Relaxed structures from a DFT study of an N vacancy near the interface of SiO2 on GaN(1-100)

They can include metastable forms and reference structures, such as a clean host or a free molecule. Learned potentials proposed many of the starting structures, and made any amorphous part.

A periodic cell (Ga80H4N79O70Si35, charge -2, net moment 1 μB), relaxed in r2SCAN:
268
Lattice="12.7344 0 0 0 10.3688 0 -0.7418 0.9081 25.2844" pbc="T T T"
N 10.875 4.639 0.419
Ga 10.954 2.652 0.62
Ga 1.429 2.806 0.649
N 4.557 4.873 0.633
N 4.722 10.027 0.632
N 7.692 4.594 0.699
N 1.355 4.759 0.673
Ga 10.876 7.891 0.689
Ga 7.708 8.018 0.675
Ga 4.501 8.096 0.743
N 10.807 9.837 0.672
Ga 4.623 2.917 0.812
Ga 1.176 8.242 0.774
N 7.73 9.99 0.858
Ga 7.765 2.683 0.958
Ga 2.935 0.33 1.302
N 12.583 2.06 1.547
Ga 12.443 5.37 1.504
Ga 12.611 10.368 1.498
Ga 9.32 5.329 1.555
Ga 2.917 5.533 1.567
N 9.275 7.275 1.632
N 2.858 7.484 1.626
Ga 9.354 0.191 1.741
N 3.017 2.291 1.651
Ga 6.151 5.444 1.654
N 12.419 7.272 1.675
N 6.117 7.385 1.653
Ga 6.149 0.259 1.767
N 9.434 2.135 1.752
N 6.142 2.2 1.829
N 2.94 10.021 3.306
Ga 12.52 2.746 3.39
N 9.325 4.749 3.426
N 12.483 4.714 3.367
N 2.948 4.824 3.407
Ga 2.91 8.066 3.449
Ga 9.372 2.8 3.538
Ga 2.962 2.854 3.466
N 6.131 4.8 3.485
Ga 9.316 7.942 3.47
Ga 6.124 8.001 3.495
Ga 12.475 7.974 3.473
N 9.321 9.899 3.537
N 12.473 9.928 3.455
Ga 6.145 2.846 3.6
N 6.125 9.949 3.551
Ga 1.361 0.225 4.303
Ga 1.335 5.411 4.326
Ga 4.486 0.248 4.355
Ga 7.734 0.213 4.435
Ga 10.931 0.197 4.405
N 1.369 2.183 4.365
N 4.527 2.203 4.435
N 10.959 2.151 4.418
Ga 7.743 5.411 4.388
Ga 10.929 5.378 4.352
Ga 4.514 5.45 4.379
N 10.902 7.325 4.419
N 1.343 7.365 4.399
N 4.504 7.398 4.394
N 7.719 7.354 4.414
N 7.764 2.172 4.451
Ga 1.352 2.816 6.196
Ga 4.534 2.832 6.25
Ga 10.932 2.807 6.237
N 1.348 4.774 6.185
N 4.537 4.789 6.221
N 7.74 4.772 6.232
N 10.916 4.761 6.211
Ga 1.355 8.005 6.231
Ga 4.519 8.016 6.236
Ga 7.728 7.997 6.25
Ga 10.922 7.987 6.245
N 10.918 9.939 6.249
N 1.365 9.96 6.178
N 4.517 9.968 6.207
Ga 7.749 2.818 6.269
N 7.729 9.948 6.264
N 2.938 2.184 7.137
Ga 2.932 5.422 7.127
Ga 6.137 5.419 7.141
Ga 12.504 5.409 7.141
Ga 2.933 10.597 7.132
Ga 6.113 10.596 7.13
Ga 12.522 10.583 7.134
N 6.139 2.185 7.157
N 9.339 2.176 7.184
N 12.514 2.171 7.152
Ga 9.335 5.404 7.152
N 2.936 7.374 7.192
N 6.116 7.37 7.158
N 9.329 7.354 7.164
N 12.517 7.362 7.195
Ga 9.332 10.589 7.157
Ga -0.235 2.819 8.973
Ga 2.945 2.825 8.954
Ga 6.145 2.829 8.983
Ga 9.327 2.819 9.018
N -0.236 4.776 8.992
N 2.939 4.782 8.969
N 6.15 4.782 8.989
N 9.334 4.769 9.002
Ga -0.195 8.001 9.043
Ga 2.938 8.011 9.046
Ga 6.118 8.005 8.995
Ga 9.346 8.002 8.988
N -0.217 9.951 8.981
N 2.943 9.958 8.975
N 6.12 9.956 8.966
N 9.329 9.956 8.995
N 1.358 2.162 9.86
N 4.548 2.173 9.865
N 10.92 2.185 9.941
Ga 1.355 5.444 9.905
Ga 4.538 5.431 9.873
Ga 7.747 5.394 9.931
Ga 10.915 5.399 9.946
N 7.739 7.346 9.866
Ga 1.367 10.566 9.923
Ga 4.531 10.581 9.896
Ga 7.712 10.611 9.864
Ga 10.932 10.594 9.895
N 7.721 2.199 9.952
N 4.532 7.38 9.986
N 10.935 7.353 9.95
N 1.383 7.387 10.076
Ga 1.365 2.86 11.631
Ga 7.756 8.021 11.645
Ga 4.538 2.838 11.657
N 1.348 4.823 11.724
N 4.547 4.795 11.686
N 10.936 9.942 11.721
N 4.519 9.952 11.727
N 7.703 9.968 11.672
Ga 7.698 2.825 11.806
Ga 10.929 2.838 11.771
N 7.772 4.768 11.804
N 10.892 4.787 11.811
Ga 10.947 7.992 11.767
N 1.374 9.926 11.76
Ga 4.553 8.013 11.85
Ga 1.405 7.999 12.008
N 2.938 2.218 12.528
N -0.176 2.137 12.62
N 9.323 2.138 12.642
N 6.238 7.326 12.63
Ga 9.311 10.573 12.579
N 6.076 2.132 12.729
Ga -0.226 5.362 12.75
Ga 2.969 5.421 12.661
Ga 6.132 5.369 12.654
N 9.309 7.414 12.66
Ga -0.216 10.534 12.685
Ga 6.118 10.537 12.661
Ga 2.948 10.603 12.717
Ga 9.329 5.431 12.812
N -0.257 7.315 12.925
N 3.108 7.37 13.16
H 9.35 2.409 13.627
Si 0.026 2.755 14.243
Si 2.884 2.859 14.164
O 2.872 4.446 14.165
O 5.984 4.404 14.198
O 6.086 9.538 14.2
O 9.165 9.776 14.19
H 2.889 10.271 14.198
Si 5.748 2.83 14.326
O -0.204 4.337 14.266
Si 6.371 7.966 14.268
Si 9.216 8.179 14.259
O -0.243 9.618 14.28
Si 12.142 8.075 14.521
O 9.442 5.033 14.606
O 1.497 2.298 14.793
O 4.263 2.354 14.835
Si 3.643 7.483 14.922
O 7.83 7.609 14.91
O 5.225 7.086 14.998
O 10.598 7.752 14.963
O 11.639 1.927 15.068
O 6.674 2.144 15.432
O 0.165 7.406 15.781
O 3.695 8.911 15.754
O 2.864 6.444 15.886
Si 9.347 4.717 16.176
O 7.894 4.128 16.549
Si 11.363 2.305 16.607
O 10.38 3.555 16.627
Si 7.253 2.692 16.829
O 8.227 1.472 17.179
O 0.031 2.722 17.278
O 9.595 5.888 17.266
O 10.769 1.046 17.426
Si 0.109 7.586 17.4
Si 3.915 9.145 17.357
Si 2.786 6.403 17.511
O 0.45 9.149 17.645
O 2.836 10.296 17.746
O 1.237 6.561 17.959
O 3.612 7.696 18.035
O 6.247 2.935 18.054
O 5.317 9.577 18.079
Si 9.36 1.09 18.223
O 3.428 5.079 18.175
O 11.481 7.299 18.202
Si 10.117 6.547 18.64
Si 1.467 9.991 18.562
Si 0.423 2.511 18.829
O 9.058 10.04 18.854
O 0.803 0.974 19.095
O 1.638 3.469 19.136
O 8.951 7.53 19.17
O 9.409 2.252 19.35
O 4.137 2.791 19.421
Si 3.102 4.019 19.366
Si 5.728 2.555 19.527
Si 5.665 9.839 19.672
O 11.938 2.955 19.769
O 1.853 9.055 19.793
O 6.062 1.023 19.858
O 10.434 5.602 19.941
Si 8.61 8.915 19.905
O 6.996 9.008 20.139
Si 10.591 2.408 20.454
O 4.354 9.558 20.602
O 6.396 3.439 20.712
O 3.119 4.691 20.82
Si 2.939 8.808 20.947
O 10.905 0.936 20.999
O 3.297 7.252 20.97
O 8.159 5.347 21.163
O 5.471 5.834 21.204
O 9.541 9.079 21.242
Si 9.76 5.094 21.341
O 10.075 3.51 21.502
Si 6.681 4.799 21.54
Si 3.877 5.893 21.551
Si 10.807 9.929 21.846
O -0.523 9.109 21.851
O 2.13 9.194 22.276
O 10.363 5.771 22.708
Si 0.669 9.407 22.961
O 3.491 5.765 23.121
O 6.66 4.652 23.152
O 0.492 10.988 23.347
O 2.924 1.205 23.419
O 10.662 10.406 23.367
O 5.613 11.179 23.737
O 8.319 11.015 23.771
O 8.266 6.541 23.925
Si 9.871 6.424 24.129
O 5.634 6.8 24.111
Si 1.497 1.559 24.192
O 0.95 3.08 24.23
Si 9.825 0.998 24.325
Si 6.886 5.816 24.257
O 0.554 8.558 24.317
Si 4.221 1.402 24.351
O 10.182 2.558 24.37
Si 4.041 6.622 24.373
O 10.41 7.893 24.393
Si 7 1.197 24.507
O 3.489 8.105 24.466
H 7.04 8.715 24.451
O 4.311 2.99 24.561
O 7.183 2.763 24.661
H 0.616 6.029 25

A periodic cell (Ga80H4N79O70Si35, charge -2, net moment 1 μB), relaxed in r2SCAN:
268
Lattice="12.7344 0 0 0 10.3688 0 -0.7418 0.9081 25.2844" pbc="T T T"
N 10.891 4.677 0.398
Ga 10.94 2.701 0.624
N 1.383 4.647 0.648
N 4.567 4.865 0.617
N 10.736 9.854 0.645
Ga 1.426 2.657 0.691
N 7.714 4.626 0.684
Ga 10.967 7.915 0.684
Ga 7.742 8.029 0.677
N 4.771 10.037 0.677
Ga 4.618 2.9 0.807
Ga 4.518 8.102 0.761
Ga 1.424 8.834 0.827
Ga 7.769 2.713 0.942
N 7.736 9.998 0.85
Ga 12.485 0.061 1.515
Ga 3.018 0.207 1.538
Ga 12.496 5.406 1.487
N 12.533 2.084 1.577
Ga 6.162 5.447 1.649
Ga 9.351 5.359 1.552
Ga 2.912 5.531 1.554
N 9.322 7.297 1.612
N 12.508 7.306 1.628
N 2.875 7.487 1.624
Ga 9.336 0.21 1.743
N 3.034 2.205 1.653
N 9.426 2.157 1.746
N 6.145 7.386 1.65
Ga 6.189 0.274 1.792
N 6.151 2.216 1.817
Ga 12.528 2.764 3.411
N 12.514 4.725 3.361
N 2.971 4.804 3.397
N 9.351 4.761 3.418
Ga 12.521 7.974 3.429
Ga 2.981 2.834 3.468
Ga 9.386 2.812 3.538
N 6.159 4.8 3.479
Ga 2.947 8.038 3.477
Ga 6.154 7.999 3.497
Ga 9.354 7.951 3.458
N 9.346 9.911 3.538
N 12.494 9.937 3.481
N 3.012 9.987 3.497
Ga 6.165 2.849 3.597
N 6.162 9.95 3.572
Ga 1.36 5.407 4.326
Ga 10.959 5.393 4.341
Ga 1.379 0.218 4.351
Ga 4.551 0.243 4.44
Ga 10.953 0.2 4.421
N 1.384 2.18 4.37
N 4.555 2.202 4.444
N 10.967 2.158 4.424
Ga 4.54 5.435 4.376
Ga 7.771 5.417 4.383
N 10.94 7.337 4.407
N 1.368 7.357 4.408
N 4.547 7.377 4.409
N 7.755 7.359 4.41
Ga 7.768 0.214 4.452
N 7.782 2.175 4.451
Ga 1.375 2.813 6.202
Ga 10.95 2.811 6.241
N 1.373 4.769 6.188
N 4.563 4.784 6.224
N 7.764 4.772 6.228
N 10.94 4.764 6.204
Ga 1.378 8 6.235
Ga 4.551 8.006 6.249
Ga 7.758 7.995 6.249
Ga 10.951 7.987 6.236
N 1.382 9.955 6.218
Ga 4.559 2.831 6.259
Ga 7.771 2.819 6.271
N 7.759 9.947 6.279
N 10.938 9.939 6.263
N 4.566 9.956 6.271
N 2.962 2.176 7.141
Ga -0.208 5.407 7.137
Ga 2.957 5.418 7.128
Ga 6.164 5.415 7.141
Ga 9.36 5.404 7.148
N -0.202 2.169 7.154
N 6.167 2.183 7.167
N 9.359 2.176 7.19
N -0.195 7.358 7.197
N 2.962 7.368 7.197
N 6.151 7.363 7.166
N 9.358 7.354 7.163
Ga -0.196 10.581 7.151
Ga 2.96 10.589 7.152
Ga 6.155 10.594 7.165
Ga 9.358 10.589 7.171
Ga -0.215 2.815 8.974
Ga 2.967 2.818 8.957
Ga 6.169 2.826 8.99
Ga 9.347 2.817 9.021
N -0.216 4.771 8.99
N 2.962 4.775 8.97
N 6.173 4.778 8.991
N 9.355 4.767 9
Ga -0.174 7.996 9.042
Ga 2.963 8.004 9.049
Ga 6.146 7.999 9.001
Ga 9.37 7.998 8.986
N -0.198 9.945 8.996
N 6.152 9.95 8.995
N 2.967 9.951 8.993
N 9.351 9.953 9.008
N 1.378 2.155 9.86
N 4.57 2.165 9.869
N 10.94 2.181 9.944
Ga 1.376 5.436 9.9
Ga 4.561 5.425 9.872
Ga 7.77 5.39 9.93
Ga 10.936 5.395 9.942
N 7.766 7.342 9.872
N 10.956 7.348 9.95
Ga 1.387 10.559 9.93
Ga 4.555 10.574 9.91
Ga 7.74 10.608 9.883
Ga 10.953 10.59 9.906
N 7.744 2.195 9.962
N 4.557 7.374 9.989
N 1.405 7.379 10.073
Ga 1.382 2.85 11.628
Ga 7.779 8.019 11.65
Ga 4.556 2.831 11.658
N 1.364 4.812 11.719
N 4.568 4.787 11.685
N 4.54 9.944 11.741
N 10.956 9.937 11.732
N 7.727 9.964 11.691
Ga 7.717 2.821 11.813
Ga 10.946 2.831 11.771
N 7.791 4.763 11.805
N 10.909 4.779 11.808
Ga 10.965 7.988 11.762
N 1.395 9.916 11.766
Ga 4.576 8.005 11.853
Ga 1.426 7.989 11.999
N 2.954 2.212 12.528
N -0.158 2.126 12.622
N 6.261 7.322 12.636
Ga 9.334 10.569 12.594
N 6.092 2.127 12.735
N 9.343 2.135 12.651
Ga -0.208 5.35 12.743
Ga 2.986 5.408 12.651
Ga 6.151 5.364 12.653
N 9.332 7.411 12.663
Ga -0.193 10.522 12.693
Ga 6.138 10.531 12.674
Ga 2.967 10.595 12.723
Ga 9.347 5.429 12.803
N -0.239 7.303 12.91
N 3.133 7.348 13.162
H 9.373 2.412 13.634
Si 0.041 2.747 14.241
Si 2.894 2.854 14.161
O 2.878 4.441 14.16
O 5.994 4.402 14.199
O 6.112 9.531 14.214
O 9.196 9.768 14.205
H 2.896 10.279 14.206
Si 5.754 2.829 14.326
O -0.196 4.328 14.262
Si 6.398 7.958 14.273
Si 9.243 8.171 14.263
O -0.212 9.596 14.285
Si 12.168 8.051 14.504
O 9.445 5.036 14.599
O 1.51 2.293 14.798
O 4.271 2.354 14.838
Si 3.67 7.448 14.911
O 7.857 7.602 14.917
O 5.256 7.075 15.007
O 10.626 7.738 14.964
O 11.658 1.916 15.071
O 6.669 2.141 15.44
O 0.198 7.342 15.742
O 3.698 8.89 15.716
O 2.914 6.411 15.9
Si 9.346 4.719 16.164
O 7.894 4.131 16.541
Si 11.37 2.314 16.6
O 10.373 3.549 16.606
Si 7.272 2.686 16.823
O 8.258 1.462 17.134
O 0.025 2.772 17.276
O 9.6 5.887 17.259
Si 3.934 9.151 17.306
O 10.793 1.055 17.439
Si 0.137 7.56 17.353
Si 2.824 6.4 17.522
O 0.464 9.136 17.542
O 2.852 10.302 17.689
O 1.271 6.566 17.954
O 3.641 7.714 18.019
O 5.335 9.604 18.015
O 6.306 2.913 18.083
Si 9.37 1.118 18.21
O 3.452 5.09 18.232
O 11.516 7.284 18.169
Si 1.464 9.992 18.46
Si 10.143 6.556 18.617
Si 0.425 2.508 18.815
O 9.044 10.095 18.893
O 0.781 0.954 19.006
O 1.661 3.437 19.134
O 9.002 7.568 19.143
O 9.405 2.333 19.285
O 4.166 2.761 19.392
Si 3.123 3.982 19.379
Si 5.755 2.534 19.541
Si 5.666 9.818 19.617
O 1.826 9.045 19.701
O 11.955 2.941 19.779
O 6.058 0.992 19.876
O 10.45 5.623 19.929
Si 8.594 8.925 19.89
O 6.977 8.964 20.081
Si 10.567 2.444 20.416
O 4.344 9.479 20.514
O 6.406 3.416 20.739
O 3.283 7.136 20.802
Si 2.947 8.692 20.792
O 10.777 0.941 20.927
O 3.15 4.585 20.868
O 8.161 5.36 21.124
O 5.475 5.811 21.201
Si 9.762 5.119 21.324
O 9.453 9.087 21.281
O 10.074 3.534 21.484
Si 6.7 4.794 21.54
Si 3.881 5.846 21.528
O -0.616 9.139 21.75
Si 10.702 9.979 21.827
O 0.801 1.015 22.118
O 2.096 8.987 22.141
Si 0.718 9.765 22.415
O 10.359 5.797 22.69
O 3.468 5.819 23.093
O 6.718 4.691 23.154
O 10.715 10.523 23.336
O 2.92 1.038 23.496
Si 1.337 1.319 23.653
O 8.308 11.049 23.731
O 5.585 11.185 23.748
O 8.285 6.619 23.92
Si 9.892 6.466 24.119
O 5.629 6.819 24.085
O 0.748 10.088 24.078
Si 9.8 1.044 24.321
Si 6.911 5.87 24.251
Si 4.197 1.381 24.407
O 0.798 2.615 24.37
O 10.151 2.606 24.372
Si 4.04 6.637 24.368
O 10.499 7.922 24.352
H 7.035 8.737 24.449
Si 6.983 1.201 24.5
O 4.198 2.98 24.522
O 3.451 8.109 24.477
O 7.134 2.771 24.652
H 0.649 5.877 24.963

A periodic cell (Ga80H4N79O70Si35, charge -1), relaxed in r2SCAN:
268
Lattice="12.7344 0 0 0 10.3688 0 -0.7418 0.9081 25.2844" pbc="T T T"
N 10.88 4.678 0.409
Ga 10.927 2.703 0.627
N 4.553 4.868 0.622
Ga 1.413 2.661 0.697
N 7.702 4.629 0.692
N 1.371 4.651 0.658
Ga 10.955 7.919 0.687
Ga 7.73 8.032 0.683
N 10.727 9.857 0.652
N 4.753 10.039 0.686
Ga 4.605 2.904 0.811
Ga 4.507 8.104 0.762
Ga 1.411 8.835 0.825
Ga 7.756 2.716 0.946
N 7.723 10.001 0.86
Ga 12.473 0.065 1.517
Ga 3.003 0.212 1.544
Ga 12.482 5.41 1.489
N 12.521 2.087 1.587
Ga 9.338 5.362 1.553
Ga 2.901 5.536 1.554
Ga 6.15 5.45 1.648
N 9.31 7.301 1.623
N 12.494 7.31 1.639
N 2.863 7.491 1.632
Ga 9.324 0.213 1.745
N 3.022 2.21 1.662
N 6.132 7.389 1.659
Ga 6.174 0.277 1.795
N 6.138 2.219 1.824
N 9.413 2.16 1.754
Ga 12.517 2.769 3.414
N 12.503 4.731 3.371
N 2.959 4.811 3.406
N 9.339 4.767 3.428
Ga 12.51 7.98 3.433
Ga 2.97 2.84 3.471
Ga 9.374 2.817 3.54
N 6.147 4.806 3.487
Ga 2.935 8.044 3.48
Ga 6.143 8.005 3.5
Ga 9.344 7.957 3.463
N 9.336 9.917 3.546
N 12.485 9.942 3.49
N 2.999 9.992 3.508
Ga 6.154 2.855 3.6
N 6.149 9.956 3.58
Ga 1.348 5.414 4.328
Ga 10.948 5.4 4.344
Ga 1.367 0.226 4.354
Ga 10.942 0.207 4.424
Ga 4.539 0.25 4.443
N 1.373 2.187 4.379
N 10.955 2.165 4.433
Ga 4.529 5.442 4.378
Ga 7.759 5.424 4.385
N 10.93 7.344 4.42
N 1.357 7.363 4.418
N 4.535 7.384 4.418
N 7.744 7.366 4.42
Ga 7.757 0.221 4.453
N 4.543 2.209 4.452
N 7.77 2.182 4.459
Ga 1.364 2.822 6.205
Ga 10.939 2.82 6.243
N 1.361 4.779 6.197
N 4.551 4.793 6.232
N 7.753 4.781 6.235
N 10.93 4.774 6.214
Ga 1.367 8.01 6.238
Ga 10.942 7.996 6.241
N 1.371 9.964 6.228
Ga 4.548 2.84 6.261
Ga 7.76 2.827 6.272
Ga 4.539 8.016 6.251
Ga 7.747 8.004 6.252
N 10.928 9.948 6.272
N 4.554 9.965 6.279
N 7.748 9.956 6.286
N 2.951 2.188 7.149
Ga 2.946 5.428 7.129
Ga 6.154 5.424 7.142
Ga 12.516 5.417 7.141
N 6.156 2.193 7.172
N 9.348 2.186 7.196
N 12.521 2.18 7.162
Ga 9.349 5.414 7.15
N -0.203 7.368 7.211
N 2.95 7.378 7.206
N 6.138 7.373 7.173
N 9.348 7.363 7.17
Ga -0.207 10.591 7.155
Ga 2.949 10.6 7.154
Ga 6.144 10.604 7.166
Ga 9.347 10.598 7.173
Ga -0.226 2.827 8.977
Ga 2.956 2.83 8.96
Ga 6.159 2.836 8.991
Ga 9.337 2.829 9.024
N -0.226 4.784 8.996
N 2.95 4.788 8.974
N 6.162 4.789 8.995
N 9.345 4.778 9.004
Ga 6.136 8.011 9.003
Ga 9.36 8.01 8.988
N -0.208 9.957 9.003
N 2.954 9.964 8.998
N 6.141 9.961 8.998
N 9.341 9.965 9.013
Ga -0.185 8.009 9.051
Ga 2.952 8.019 9.05
N 1.367 2.17 9.865
N 4.559 2.179 9.872
N 10.93 2.193 9.948
Ga 1.365 5.447 9.904
Ga 4.551 5.435 9.873
Ga 7.76 5.402 9.932
Ga 10.924 5.406 9.946
N 7.755 7.353 9.871
Ga 1.376 10.573 9.934
Ga 4.544 10.588 9.91
Ga 7.729 10.62 9.885
Ga 10.942 10.602 9.911
N 7.733 2.207 9.963
N 4.543 7.385 9.99
N 10.947 7.36 9.954
N 1.398 7.391 10.085
Ga 1.373 2.862 11.635
Ga 7.768 8.031 11.648
Ga 4.545 2.841 11.663
N 1.355 4.825 11.721
N 4.556 4.799 11.684
N 10.945 9.948 11.735
N 4.526 9.954 11.739
N 7.716 9.976 11.69
Ga 7.708 2.83 11.815
Ga 10.935 2.841 11.777
N 7.779 4.772 11.802
N 10.9 4.79 11.808
Ga 4.571 8.019 11.848
Ga 10.952 8 11.767
N 1.384 9.926 11.767
Ga 1.406 8.005 12.007
N 2.944 2.221 12.528
N -0.167 2.139 12.619
N 6.248 7.331 12.622
Ga 9.322 10.579 12.6
N 6.082 2.137 12.729
N 9.332 2.144 12.652
Ga -0.22 5.36 12.748
Ga 2.977 5.406 12.654
Ga 6.141 5.374 12.654
N 9.319 7.419 12.657
Ga -0.205 10.537 12.697
Ga 6.127 10.542 12.674
Ga 2.955 10.607 12.726
Ga 9.335 5.438 12.806
N -0.247 7.314 12.906
N 3.102 7.358 13.125
H 9.361 2.421 13.636
Si 0.03 2.756 14.246
Si 2.886 2.86 14.166
O 2.873 4.447 14.162
O 5.983 4.409 14.192
O 6.093 9.537 14.205
O 9.174 9.772 14.203
H 2.88 10.282 14.206
Si 5.748 2.836 14.329
O -0.202 4.337 14.26
Si 6.376 7.964 14.265
Si 9.224 8.176 14.262
O -0.221 9.604 14.28
Si 12.155 8.061 14.508
O 9.438 5.049 14.593
O 1.5 2.299 14.795
O 4.264 2.356 14.832
Si 3.639 7.462 14.896
O 7.834 7.602 14.904
O 5.221 7.074 14.968
O 10.611 7.745 14.953
O 11.645 1.919 15.062
O 6.665 2.146 15.433
O 0.181 7.347 15.739
O 3.683 8.9 15.696
O 2.879 6.425 15.875
Si 9.336 4.724 16.162
O 7.881 4.138 16.523
Si 11.355 2.312 16.597
O 10.36 3.55 16.589
Si 7.264 2.694 16.823
O 8.245 1.468 17.135
O 0.01 2.77 17.268
O 9.592 5.89 17.256
Si 3.917 9.158 17.294
O 10.776 1.052 17.428
Si 0.121 7.564 17.355
Si 2.805 6.402 17.505
O 0.45 9.139 17.536
O 2.833 10.306 17.673
O 1.256 6.565 17.944
O 3.626 7.715 17.993
O 5.319 9.608 18.001
O 6.297 2.933 18.077
Si 9.358 1.119 18.21
O 3.439 5.092 18.205
O 11.499 7.289 18.167
Si 1.45 9.995 18.455
Si 10.129 6.559 18.62
Si 0.416 2.511 18.81
O 9.034 10.096 18.89
O 0.768 0.956 19.003
O 1.655 3.439 19.113
O 8.986 7.569 19.142
O 9.402 2.337 19.281
O 4.16 2.777 19.391
Si 3.112 3.993 19.365
Si 5.748 2.545 19.536
Si 5.654 9.828 19.603
O 1.817 9.045 19.692
O 11.948 2.945 19.776
O 6.053 1 19.854
O 10.438 5.627 19.931
Si 8.579 8.928 19.888
O 6.961 8.97 20.071
Si 10.561 2.448 20.415
O 4.33 9.501 20.501
O 6.403 3.416 20.741
O 3.129 4.607 20.849
O 3.289 7.155 20.805
Si 2.939 8.706 20.787
O 10.768 0.945 20.929
O 8.153 5.365 21.133
O 5.466 5.808 21.204
Si 9.753 5.121 21.327
O 9.438 9.091 21.28
O 10.068 3.536 21.485
Si 6.692 4.795 21.543
Si 3.871 5.854 21.523
O -0.63 9.141 21.755
Si 10.688 9.982 21.826
O 0.781 1.02 22.125
O 2.087 9.002 22.136
Si 0.704 9.768 22.416
O 10.348 5.797 22.698
O 3.459 5.82 23.09
O 6.708 4.695 23.16
O 10.7 10.523 23.338
O 2.904 1.045 23.503
Si 1.321 1.324 23.654
O 8.294 11.048 23.741
O 5.571 11.184 23.759
O 8.275 6.625 23.937
Si 9.882 6.468 24.122
O 5.617 6.823 24.098
O 0.738 10.09 24.085
Si 9.788 1.045 24.323
Si 6.9 5.874 24.255
Si 4.182 1.384 24.412
O 0.783 2.614 24.385
O 10.14 2.607 24.38
Si 4.026 6.637 24.366
O 10.494 7.921 24.364
Si 6.97 1.203 24.505
O 4.188 2.982 24.531
O 3.433 8.107 24.484
H 7.024 8.737 24.457
O 7.121 2.772 24.659
H 0.635 5.878 24.971
